Relaxed structures: amorphous SiO2/HfO2 with an oxide layer of 75% Gd and 25% Nb

Each slab has the added oxide between SiO2 below and HfO2 above. Learned potentials melted, quenched and relaxed it. DFT then relaxed only its middle, for up to 12 steps.

A slab (Gd6Hf24Nb2O110Si24), relaxed in r2SCAN:
166
Lattice="10.5 0 0 0 10.5 0 0 0 29" pbc="T T F"
O 3.003 5.303 5.036
O 2.218 7.992 5.069
O 0.328 6.162 5.269
O 0.389 10.054 5.306
O 3.007 0.001 5.599
O 3.948 2.685 5.59
Si 1.937 6.441 5.574
O 8.006 0.011 5.727
O 5.602 4.932 5.816
O 9.13 8.247 5.795
Si 1.809 9.397 5.831
Si 4.059 4.326 5.882
O 8.254 5.712 6.034
Si 9.542 6.713 6.147
Si 9.46 9.825 6.09
Si 3.913 1.186 6.309
O 5.473 0.71 6.464
Si 6.841 5.403 6.813
Si 6.946 0.243 6.97
O 2.064 6.485 7.199
O 3.537 4.511 7.363
O 1.465 8.93 7.394
O 6.519 6.773 7.637
O 9.767 10.467 7.58
O 10.076 6.903 7.674
O 3.166 1.264 7.754
O 6.835 9.361 7.84
O 7.665 1.368 7.922
O 7.048 4.171 7.869
Si 1.074 7.456 8.035
Si 9.141 1.09 8.596
Si 6.793 7.977 8.696
O 10.055 2.446 8.832
Si 3.449 4.323 8.976
Si 3.607 0.667 9.173
O 2.195 3.293 9.347
O 4.893 3.762 9.434
Si 6.54 3.978 9.43
O 1.194 7.297 9.627
O 8.117 7.67 9.576
O 5.571 8.127 9.71
O 4.981 0.518 9.845
O 3.206 5.686 9.83
Si 0.684 2.937 9.911
O 2.398 10.433 9.865
O 9.149 0.429 10.122
O 7.239 2.752 10.11
O 6.877 5.385 10.24
O 0.092 4.252 10.623
Si 2.351 6.774 10.642
Si 7.761 6.624 10.762
O 0.793 1.721 10.986
O 3.102 8.202 10.97
Si 2.309 9.627 11.319
Si 10.28 0.477 11.366
O 9.147 6.222 11.458
Gd 5.259 9.326 11.475
O 0.715 9.633 11.545
Si 9.65 4.737 11.863
O 6.953 7.51 11.933
Gd 7.698 1.921 12.035
O 1.935 6.272 12.115
O 8.476 3.848 12.4
O 3.278 10.155 12.464
O 6.072 0.484 12.697
O 9.445 0.729 12.668
O 0.114 4.896 13.136
O 5.261 3.227 13.535
Si 6.636 7.187 13.49
O 6.028 5.73 13.602
Si 2.337 6.371 13.713
O 3.449 5.199 13.932
O 5.609 8.366 13.982
O 2.62 7.876 14.08
Si 4.981 4.649 14.21
Hf 5.7 1.419 14.328
O 7.854 7.515 14.518
O 7.544 1.965 14.555
O 3.761 1.35 14.692
Si 0.085 4.864 14.718
O 1.176 6.066 14.934
Gd 3.298 9.703 14.952
O 0.525 3.365 15.13
O 9.258 5.232 15.579
Gd 2.416 2.437 15.779
O 5.11 4.55 15.826
Gd 9.772 7.891 15.824
O 5.454 10.248 15.791
O 1.591 0.306 15.909
Gd 9.019 2.617 15.862
Nb 6.65 8.582 15.884
O 8.336 9.714 15.98
O 5.496 7.318 16.692
O 8.123 7.304 17.121
O 7.683 3.706 17.218
O 2.977 3.999 17.44
O 3.307 9.373 17.509
O 10.043 1.402 17.579
Hf 4.825 5.403 17.588
O 10.498 6.622 17.606
O 10.34 9.291 17.591
O 6.832 1.264 17.738
O 3.328 1.395 17.664
O 10.35 4.101 17.715
O 3.117 6.533 17.691
Nb 8.611 5.344 17.804
O 6.712 9.297 17.814
Hf 1.547 10.484 17.903
Hf 5.042 0.062 18.042
Hf 8.506 10.422 18.006
Hf 1.52 5.273 18.142
O 6.746 5.707 18.303
O 5.091 3.777 18.896
Hf 6.905 2.767 19.101
Hf 6.797 7.67 19.109
Hf 3.329 2.733 19.173
Hf 10.262 2.692 19.223
Hf 3.336 7.965 19.154
Hf 10.321 7.952 19.208
O 1.579 9.044 19.381
O 8.556 9.023 19.433
O 5.002 9.095 19.432
O 1.483 1.302 19.517
O 8.572 3.91 19.48
O 8.564 1.328 19.637
O 5.006 1.351 19.636
O 1.576 3.826 19.551
O 8.7 6.516 19.574
O 4.939 6.595 19.578
O 1.511 6.551 19.681
O 3.297 2.45 21.277
O 6.794 2.451 21.274
O 10.295 2.452 21.274
O 3.297 7.698 21.261
O 6.8 7.701 21.26
O 10.303 7.698 21.258
O 3.3 5.168 21.46
O 6.798 5.171 21.453
O 10.299 5.17 21.458
O 3.298 10.423 21.465
O 6.797 10.425 21.468
O 10.3 10.424 21.462
Hf 1.55 6.285 21.741
Hf 5.049 6.287 21.739
Hf 8.549 6.289 21.739
Hf 1.548 1.039 21.756
Hf 5.048 1.04 21.761
Hf 8.549 1.04 21.758
Hf 3.298 8.947 22.849
Hf 6.799 8.949 22.85
Hf 10.3 8.947 22.846
Hf 3.299 3.703 22.859
Hf 6.798 3.706 22.854
Hf 10.297 3.704 22.856
O 1.544 2.405 23.231
O 5.05 2.408 23.234
O 8.546 2.41 23.23
O 1.548 7.649 23.216
O 5.052 7.655 23.212
O 8.551 7.656 23.212
O 1.549 4.848 23.274
O 5.05 4.852 23.275
O 8.546 4.854 23.273
O 1.548 10.092 23.278
O 5.045 10.095 23.283
O 8.552 10.096 23.279

A slab (Gd6Hf24Nb2O110Si24), relaxed in r2SCAN:
166
Lattice="10.5 0 0 0 10.5 0 0 0 29" pbc="T T F"
O 2.867 2.865 5.145
O 5.545 3.432 5.112
O 0.218 3.483 5.107
O 0.972 0.906 5.244
O 7.656 1.917 5.181
O 0.403 8.743 5.301
O 8.999 10.304 5.3
O 10.279 6.094 5.418
O 8.203 4.44 5.516
Si 1.363 2.436 5.634
Si 7.058 3.302 5.729
O 2.228 7.192 5.83
Si 0.024 10.211 5.822
Si 9.795 4.607 5.868
Si 7.805 0.562 6.045
Si 4.264 2.882 5.992
Si 0.621 7.326 6.041
O 6.435 10.212 6.041
O 4.045 9.175 6.291
O 4.459 1.349 6.52
Si 3.308 7.849 6.839
Si 5.028 10.358 6.824
O 4.31 6.599 7.129
O 4.238 3.925 7.249
O 1.403 2.57 7.256
O 6.815 3.069 7.3
O 10.083 4.404 7.479
O 0.079 10.281 7.459
O 8.265 0.832 7.591
O 0.199 7.421 7.625
O 2.075 5.135 7.661
Si 3.682 5.298 7.883
Si 1.043 3.939 8.055
O 2.537 8.238 8.228
O 5.268 10.115 8.403
Si 9.358 0.05 8.512
O 5.955 5.315 8.832
O 8.679 9.064 8.839
Si 6.542 3.751 8.866
Si 1.156 7.754 8.907
O 5.57 2.589 9.518
O 3.685 5.538 9.504
O 1.197 3.583 9.572
O 4.862 7.879 9.724
Si 5.082 6.255 9.947
O 1.178 6.486 9.92
O 0.873 8.981 9.922
Si 5.324 9.446 9.854
O 9.842 0.561 9.964
O 7.698 4.111 10.022
O 7.964 6.818 10.214
Si 8.115 8.433 10.236
O 6.771 9.275 10.554
O 4.554 0.164 10.65
Si 4.808 1.798 10.733
O 3.318 2.475 10.913
Si 10.415 9.816 10.897
Si 1.858 3.165 10.958
Si 8.204 5.36 11.007
O 9.82 5.083 11.141
Si 0.779 5.77 11.31
O 9.195 8.862 11.386
O 5.444 6.077 11.482
O 0.682 2.287 11.578
O 1.884 4.597 11.794
O 5.768 1.964 12.03
O 0.738 10.309 12.195
O 7.758 5.559 12.58
O 0.709 6.781 12.564
Si 0.473 1.322 12.846
O 4.798 4.006 13.334
Si 5.428 2.517 13.513
Nb 5.68 5.984 13.5
O 9.64 1.452 13.679
Gd 2.332 7.961 13.696
O 1.718 1.782 13.79
O 3.723 6.23 13.9
O 4.175 1.623 14.097
Gd 9.695 5.97 14.215
O 5.971 7.677 14.244
Gd 2.685 4.138 14.373
O 3.861 9.44 14.493
O 6.505 2.426 14.694
O 0.381 4.239 14.762
O 1.314 9.89 14.924
Nb 2.867 0.581 15.034
O 6.655 5.203 14.968
O 1.078 7.203 15.185
Gd 10.175 2.25 15.62
O 9.088 7.347 15.834
Gd 5.462 9.047 15.967
O 4.141 4.071 16.115
O 2.121 2.196 16.197
Hf 6.276 3.721 16.239
Hf 0.165 8.691 16.202
O 9.406 10.338 16.315
O 3.95 0.259 16.686
O 8.252 3.13 16.681
Hf 3.296 3.008 17.623
O 1.637 9.105 17.645
O 5.337 2.445 17.767
O 6.54 5.149 17.756
Gd 8.408 6.674 17.887
O 4.583 8.476 17.948
O 7.149 9.048 18.034
O 10.175 1.625 18.088
O 9.802 8.456 18.126
Hf 8.801 10.282 18.175
O 9.708 4.917 18.262
Hf 3.252 9.982 18.446
Hf 8.776 3.122 18.616
O 2.033 4.084 18.623
O 2.678 1.444 18.773
O 7.634 1.249 18.859
O 1.821 6.814 19.332
Hf 5.896 1.86 19.607
Hf 0.717 5.2 19.61
Hf 0.731 8.385 19.606
Hf 5.829 8.369 19.553
Hf 0.882 1.345 19.696
Hf 5.896 5.167 19.661
O 7.118 6.832 19.686
O 7.219 3.522 19.834
O 4.931 10.368 19.895
O 1.962 10.015 20.025
O 9.913 10.341 20.006
O 10.224 3.193 20.142
O 4.644 3.448 20.085
O 4.666 6.776 20.114
O 9.911 6.825 20.155
O 0.646 1.572 21.742
O 5.895 1.571 21.74
O 0.648 5.073 21.743
O 5.898 5.073 21.742
O 0.647 8.572 21.741
O 5.897 8.572 21.742
O 3.368 1.57 21.936
O 8.619 1.569 21.935
O 3.368 5.068 21.937
O 8.619 5.069 21.937
O 3.369 8.567 21.937
O 8.618 8.569 21.937
Hf 4.482 3.318 22.225
Hf 9.734 3.318 22.225
Hf 4.484 6.819 22.226
Hf 9.733 6.82 22.225
Hf 4.482 10.319 22.224
Hf 9.732 10.319 22.224
Hf 1.897 1.568 23.325
Hf 7.146 1.567 23.325
Hf 1.897 5.067 23.328
Hf 7.147 5.067 23.327
Hf 1.897 8.566 23.327
Hf 7.147 8.567 23.325
O 0.6 3.321 23.699
O 5.851 3.321 23.697
O 8.293 3.317 23.75
O 0.6 6.823 23.701
O 3.042 6.815 23.75
O 5.85 6.822 23.701
O 8.291 6.817 23.749
O 0.601 10.321 23.698
O 3.042 10.317 23.747
O 5.85 10.323 23.698
O 8.292 10.317 23.748
O 3.043 3.317 23.751

A slab (Gd6Hf24Nb2O110Si24), relaxed in r2SCAN:
166
Lattice="10.5 0 0 0 10.5 0 0 0 29" pbc="T T F"
O 1.528 5.65 5.062
O 10.086 7.745 5.161
O 7.409 8.107 5.249
O 4.692 8.739 5.202
O 2.846 0.21 5.31
O 0.362 1.265 5.337
O 2.357 2.89 5.263
O 3.949 4.829 5.687
Si 0.961 7.053 5.743
O 2.122 8.178 5.681
O 8.904 10.155 5.731
Si 1.901 1.433 5.825
Si 2.369 4.428 5.816
Si 8.849 8.543 5.882
Si 3.306 9.261 5.909
O 8.444 2.309 5.962
O 6.804 4.389 5.975
Si 5.981 8.136 6.013
Si 9.491 1.085 6.182
Si 5.364 5.053 6.456
O 5.612 6.641 6.496
Si 8.04 3.655 6.786
O 9.398 4.539 7.038
O 1.598 4.3 7.272
O 0.579 6.617 7.26
O 6.166 9.104 7.321
O 1.927 1.31 7.458
O 8.875 8.168 7.456
O 3.611 9.394 7.508
O 9.86 1.13 7.77
Si 0.256 5.11 7.776
O 5.057 4.369 7.887
O 7.438 3.297 8.263
Si 4.966 9.235 8.399
Si 0.757 1.27 8.574
Si 5.979 3.56 8.962
Si 9.095 8.426 9.012
O 5.006 7.849 9.214
O 10.161 5.164 9.301
O 0.15 8.194 9.337
O 1.294 10.432 9.439
O 5.536 2.122 9.48
O 5.068 10.317 9.539
O 0.692 2.465 9.685
O 8.395 7.19 9.748
O 8.595 9.835 9.655
O 2.628 7.846 9.979
Si 1.394 8.9 10.024
O 5.813 4.377 10.319
Si 9.221 5.951 10.412
Si 5.521 0.946 10.578
Si 4.198 7.789 10.627
Si 8.516 0.118 11.082
O 9.372 1.475 11.168
O 7.892 5.361 11.194
O 6.965 0.554 11.305
Si 0.264 2.327 11.283
O 5.081 6.585 11.319
Si 6.244 5.452 11.405
O 10.319 6.302 11.525
O 4.111 8.963 11.678
O 1.141 9.113 11.653
O 4.606 1.224 11.874
O 1.409 1.519 12.098
O 0.023 3.632 12.267
O 9.114 9.628 12.254
Gd 2.912 10.404 12.726
Si 0.016 9.064 12.839
O 6.09 5.025 12.978
Hf 0.058 5.549 13.311
O 10.397 7.652 13.631
O 7.468 3.066 13.917
O 8.558 5.649 13.925
Gd 5.643 1.172 13.979
O 1.841 4.947 13.957
Gd 1.5 2.74 14.05
Si 7.224 4.683 14.06
O 0.809 9.804 14.081
O 4.559 9.615 14.285
O 3.302 1.49 14.42
O 7.656 0.492 14.734
Nb 8.574 2.001 15.232
O 10.402 1.601 15.28
O 9.766 4.066 15.49
O 2.741 7.782 15.503
O 6.914 5.021 15.621
O 0.423 6.341 15.615
Hf 0.638 8.338 15.577
Si 3.947 8.954 15.596
O 5.39 2.144 15.932
O 2.257 3.238 16.141
Hf 8.917 5.816 16.066
Gd 2.419 5.454 16.203
O 9.218 7.94 16.429
O 3.01 10.072 16.381
Hf 3.455 1.674 16.576
O 5.029 8.538 16.74
O 8.24 2.347 17.04
Gd 0.152 2.929 17.326
Gd 6.224 3.625 17.462
O 0.83 9.013 17.543
O 4.5 5.411 17.666
O 1.715 1.29 17.817
O 8.293 5.13 17.827
O 0.962 4.89 17.873
O 7.907 10.243 18.036
O 4.292 2.715 18.156
Hf 9.404 8.801 18.329
Hf 2.87 9.041 18.284
O 4.466 0.054 18.368
Hf 6.119 9.179 18.392
O 2.442 7.071 18.604
O 7.546 7.777 18.808
O 9.918 2.026 19.321
O 4.688 7.958 19.287
O 6.593 2.32 19.438
Nb 4.376 6.052 19.4
O 9.963 7.193 19.35
Hf 1.01 5.869 19.549
Hf 8.15 1.056 19.593
Hf 8.198 6.006 19.594
Hf 1.226 1.065 19.712
Hf 4.665 1.53 19.71
O 6.194 5.264 19.872
O 2.393 9.836 19.988
O 9.745 10.033 19.998
O 2.856 5.024 20.11
O 6.346 10.24 20.123
O 2.797 2.062 20.227
O 9.788 4.831 20.157
O 1.031 0.789 21.732
O 4.532 0.788 21.734
O 8.034 0.79 21.733
O 1.034 6.037 21.732
O 4.532 6.038 21.729
O 8.032 6.04 21.731
O 1.036 3.511 21.928
O 4.534 3.511 21.929
O 8.034 3.513 21.927
O 1.038 8.762 21.93
O 4.535 8.761 21.929
O 8.034 8.763 21.928
Hf 2.785 4.626 22.216
Hf 6.285 4.626 22.215
Hf 9.785 4.626 22.214
Hf 2.787 9.876 22.219
Hf 6.285 9.877 22.218
Hf 9.786 9.876 22.216
Hf 1.035 2.04 23.317
Hf 4.535 2.041 23.318
Hf 8.035 2.041 23.317
Hf 1.036 7.29 23.316
Hf 4.534 7.288 23.316
Hf 8.034 7.29 23.316
O 2.783 0.748 23.689
O 6.284 0.748 23.689
O 9.785 0.744 23.689
O 2.785 3.189 23.746
O 6.285 3.188 23.743
O 9.785 3.186 23.739
O 2.787 5.997 23.686
O 6.283 5.997 23.686
O 9.783 5.994 23.686
O 2.785 8.438 23.748
O 6.284 8.438 23.744
O 9.785 8.434 23.739

A slab (Gd6Hf24Nb2O110Si24), relaxed in r2SCAN:
166
Lattice="10.5 0 0 0 10.5 0 0 0 29" pbc="T T F"
O 2.196 9.582 5.156
O 3.457 1.497 5.295
O 4.907 9.695 5.314
O 2.229 6.995 5.441
O 3.56 4.339 5.538
O 10.252 8.343 5.671
Si 3.481 10.419 5.726
Si 1.383 8.343 5.875
O 7.583 8.795 5.926
Si 3.714 2.834 6.225
Si 2.72 5.62 6.205
O 10.402 2.577 6.436
Si 6.082 9.27 6.391
O 9.355 0.16 6.511
O 1.267 4.969 6.525
Si 9.071 9.065 6.582
O 5.261 2.635 6.745
O 6.335 0.138 7.206
Si 0.986 3.529 7.199
Si 9.438 1.567 7.292
O 2.467 2.821 7.322
O 5.471 8.047 7.255
O 7.912 2.169 7.444
O 3.37 10.364 7.366
O 3.667 6.087 7.451
O 1.453 8.596 7.481
Si 6.341 1.71 7.561
O 9.073 8.654 8.171
Si 4.519 7.212 8.263
Si 2.511 9.425 8.384
O 0.241 3.894 8.573
O 10.253 1.353 8.686
O 9.43 6.233 8.911
O 5.777 1.628 9.044
O 3.45 8.221 8.974
O 5.325 6.441 9.397
Si 8.981 7.719 9.45
O 1.775 10.261 9.511
Si 10.157 4.96 9.665
Si 0.806 0.982 9.886
O 7.477 7.755 10.057
O 1.791 2.159 10.443
O 9.964 8.44 10.515
Si 5.864 1.707 10.632
Si 6.245 6.87 10.642
O 9.065 4.275 10.698
O 0.818 5.395 10.707
O 4.503 2.544 10.939
O 7.291 2.279 11.001
O 10.417 0.515 11.185
O 6.844 5.526 11.259
O 5.713 0.257 11.454
Si 2.999 2.641 11.455
Si 9.791 9.523 11.7
O 5.344 7.624 11.779
O 8.236 10.026 11.812
O 2.72 4.171 11.866
Si 8.266 5.155 11.926
Si 1.249 4.803 12.17
Gd 8.962 2.281 12.277
O 9.141 6.374 12.452
Si 6.831 10.323 12.545
O 2.99 1.807 12.861
O 0.278 3.736 12.914
O 7.97 4.057 13.069
O 10.374 9.064 13.081
O 1.565 6.08 13.167
O 7.193 1.163 13.438
Nb 5.229 7.547 13.726
O 6.439 9.232 13.67
O 6.636 6.488 14.011
O 3.145 8.058 14.089
Gd 10.075 7.236 14.246
O 4.112 5.827 14.298
Si 2.626 6.476 14.366
Nb 3.529 2.283 14.628
O 5.491 2.816 14.719
Si 6.775 1.716 14.926
Gd 7.055 4.619 15.09
O 3.222 0.613 15.292
O 2.295 3.442 15.272
O 8.078 2.571 15.36
O 8.859 10.183 15.355
O 0.462 1.332 15.465
O 9.123 5.294 15.533
Gd 10.495 3.532 15.614
O 1.666 6.489 15.654
O 8.498 7.669 15.72
O 5.19 8.338 15.678
O 1.125 9.3 15.705
O 6.07 0.586 15.8
Si 10.387 10.379 15.848
Hf 3.142 9.14 15.918
Hf 7.186 9.154 16.016
O 6.964 5.198 17.26
Hf 8.844 6.304 17.358
O 0.199 5.044 17.476
O 3.185 7.901 17.546
O 10.23 10.409 17.532
O 3.722 10.32 17.552
O 3.766 2.466 17.657
O 10.285 2.546 17.725
O 3.368 5.229 17.668
O 7.098 7.855 17.683
O 7.212 10.354 17.739
Gd 1.806 1.281 17.78
Gd 5.187 6.526 17.803
O 10.438 7.58 17.798
O 7.018 2.413 17.891
Hf 1.704 6.374 17.97
Hf 5.33 1.189 18.085
Hf 8.721 1.253 18.252
O 8.74 5.046 19.113
Hf 3.523 3.877 19.205
Hf 7.006 3.948 19.232
Hf 0.014 3.921 19.264
Hf 7.087 9.042 19.341
Hf 10.466 9.008 19.254
Hf 3.479 9.12 19.277
O 1.722 10.181 19.274
O 5.299 4.967 19.381
O 1.709 5.045 19.524
O 5.292 10.279 19.487
O 1.767 2.549 19.613
O 8.832 10.33 19.634
O 5.242 2.469 19.728
O 1.776 7.707 19.683
O 5.2 7.786 19.651
O 8.767 2.564 19.781
O 8.733 7.81 19.753
O 0.005 3.676 21.374
O 3.504 3.675 21.375
O 7.006 3.677 21.374
O 0.005 8.925 21.356
O 3.501 8.924 21.355
O 7.003 8.924 21.358
O 0.006 1.153 21.565
O 3.509 1.151 21.564
O 7.008 1.153 21.566
O 0.005 6.398 21.557
O 3.506 6.399 21.559
O 7.006 6.398 21.558
Hf 1.756 7.516 21.84
Hf 5.256 7.515 21.84
Hf 8.756 7.514 21.841
Hf 1.758 2.267 21.86
Hf 5.257 2.267 21.861
Hf 8.757 2.269 21.86
Hf 0.007 10.178 22.944
Hf 3.507 10.177 22.943
Hf 7.008 10.178 22.945
Hf 0.005 4.934 22.953
Hf 3.505 4.936 22.954
Hf 7.005 4.935 22.955
O 1.754 3.643 23.329
O 5.256 3.643 23.329
O 8.754 3.643 23.329
O 1.757 8.89 23.309
O 5.255 8.89 23.307
O 8.759 8.888 23.308
O 1.757 0.829 23.38
O 5.259 0.828 23.383
O 8.757 0.827 23.382
O 1.755 6.085 23.374
O 5.255 6.085 23.376
O 8.755 6.084 23.375

A slab (Gd6Hf24Nb2O110Si24), relaxed in r2SCAN:
166
Lattice="10.5 0 0 0 10.5 0 0 0 30" pbc="T T F"
O 2.8 1.732 5.439
O 3.78 4.45 5.532
O 2.109 9.531 5.671
O 5.702 6.305 5.787
O 2.849 6.98 5.864
Si 3.501 2.99 6.221
Si 4.111 5.93 6.183
O 8.087 7.658 6.257
Si 2.239 0.499 6.369
Si 1.842 8.138 6.513
O 0.204 7.961 6.569
O 4.866 2.257 6.711
O 8.111 5.045 6.66
Si 7.133 6.383 6.659
O 0.777 1.049 6.796
O 9.102 10.183 6.774
Si 9.228 8.556 7.027
O 8.94 2.442 7.084
Si 9.775 1.052 7.383
O 2.535 3.349 7.486
O 3.264 0.193 7.651
Si 8.142 3.76 7.685
O 4.159 5.885 7.806
O 6.579 3.515 7.963
O 2.259 8.384 8.081
Si 5.511 2.351 8.185
O 6.653 6.576 8.201
O 4.837 8.443 8.215
Si 3.508 9.333 8.544
Si 5.133 6.892 8.65
O 8.918 8.432 8.617
O 6.283 1.079 8.831
O 9.939 0.973 9.003
Si 2.794 3.078 9.055
O 8.663 4.085 9.195
O 4.367 2.756 9.254
O 1.76 1.998 9.582
O 2.529 4.521 9.762
O 3.594 9.824 10.048
Si 0.359 1.551 10.242
O 4.641 6.403 10.152
Si 8.699 8.549 10.214
Si 6.901 0.809 10.343
O 2.152 7.137 10.348
O 7.868 9.966 10.438
Si 3.09 5.82 10.507
Si 8.646 3.491 10.696
O 10.235 8.406 10.734
O 7.644 2.2 10.788
O 10.13 2.845 10.967
O 7.938 7.298 11.019
Si 0.787 7.274 11.242
O 5.595 0.653 11.27
O 0.725 0.501 11.43
O 0.248 5.771 11.435
Si 4.407 10.052 11.452
O 8.325 4.684 11.762
O 5.077 8.709 11.965
O 3.205 5.428 12.078
O 2.158 2.511 12.331
Si 8.184 6.255 12.29
O 3.233 0.054 12.466
Si 1.879 0.942 12.529
Gd 4.886 6.802 12.72
O 1.23 7.794 12.729
Gd 1.316 4.41 12.867
O 6.906 6.161 13.319
O 9.212 6.998 13.337
Si 0.217 7.352 13.933
O 1.34 0.704 14.096
O 0.754 5.965 14.588
O 4.019 7.136 14.584
O 7.467 1.041 14.656
O 0.052 8.685 14.846
O 3.47 2.289 14.905
O 1.062 3.211 14.991
Si 1.881 1.843 15.159
Gd 8.708 9.988 15.413
O 6.019 3.934 15.52
O 8.649 4.011 15.584
Gd 7.275 5.781 15.725
Hf 7.565 2.401 15.996
O 3.514 4.982 16.063
Si 3.849 6.62 16.072
Nb 4.401 3.251 16.225
Gd 0.106 4.686 16.385
O 1.946 1.085 16.601
O 9.157 6.404 16.625
O 9.157 1.26 16.662
Gd 1.165 9.305 16.659
O 5.685 1.782 16.774
O 5.362 6.816 16.756
O 2.559 7.333 16.804
O 9.437 9.031 17.233
O 3.791 3.025 18.104
O 7.037 5.417 18.245
O 7.615 2.8 18.269
O 0.463 2.928 18.302
O 0.667 5.649 18.437
Hf 9.408 7.297 18.367
O 7.411 7.942 18.538
O 0.805 8.163 18.53
O 0.605 0.301 18.564
O 7.45 0.305 18.608
O 3.995 0.492 18.637
Hf 2.206 1.628 18.728
Hf 9.294 1.572 18.717
O 4.019 5.635 18.683
O 4.109 8.134 18.654
Hf 5.835 1.539 18.791
Hf 2.395 6.935 18.947
Nb 5.744 6.911 18.873
Hf 7.546 4.301 19.861
O 5.713 3.14 20.022
Hf 3.962 4.217 20.043
Hf 0.437 4.295 19.957
O 2.245 3.111 20.134
O 9.249 3.111 20.144
Hf 7.555 9.43 20.062
Hf 0.559 9.504 20.12
Hf 4.049 9.557 20.091
O 9.194 5.638 20.238
O 9.331 8.415 20.168
O 5.804 8.344 20.353
O 2.33 8.387 20.401
O 2.249 0.434 20.482
O 5.763 0.366 20.517
O 9.302 0.407 20.461
O 2.236 5.608 20.519
O 5.824 5.671 20.481
O 0.518 4.502 22.136
O 4.019 4.501 22.132
O 7.519 4.5 22.134
O 4.019 9.749 22.133
O 0.517 9.751 22.132
O 7.518 9.75 22.134
O 0.518 1.778 22.33
O 4.019 1.777 22.329
O 7.519 1.778 22.331
O 0.52 7.029 22.327
O 4.019 7.028 22.331
O 7.52 7.027 22.33
Hf 2.268 0.665 22.615
Hf 5.769 0.664 22.617
Hf 9.268 0.666 22.617
Hf 2.268 5.915 22.618
Hf 5.769 5.915 22.618
Hf 9.269 5.915 22.618
Hf 0.519 3.251 23.718
Hf 4.019 3.251 23.716
Hf 7.519 3.252 23.718
Hf 0.519 8.5 23.716
Hf 4.019 8.501 23.718
Hf 7.52 8.5 23.717
O 2.268 2.104 24.141
O 5.769 2.105 24.142
O 9.269 2.106 24.143
O 2.272 4.545 24.09
O 5.765 4.545 24.091
O 9.266 4.547 24.092
O 2.268 7.355 24.142
O 5.77 7.355 24.142
O 9.271 7.354 24.143
O 2.267 9.795 24.088
O 5.768 9.795 24.091
O 9.267 9.795 24.09
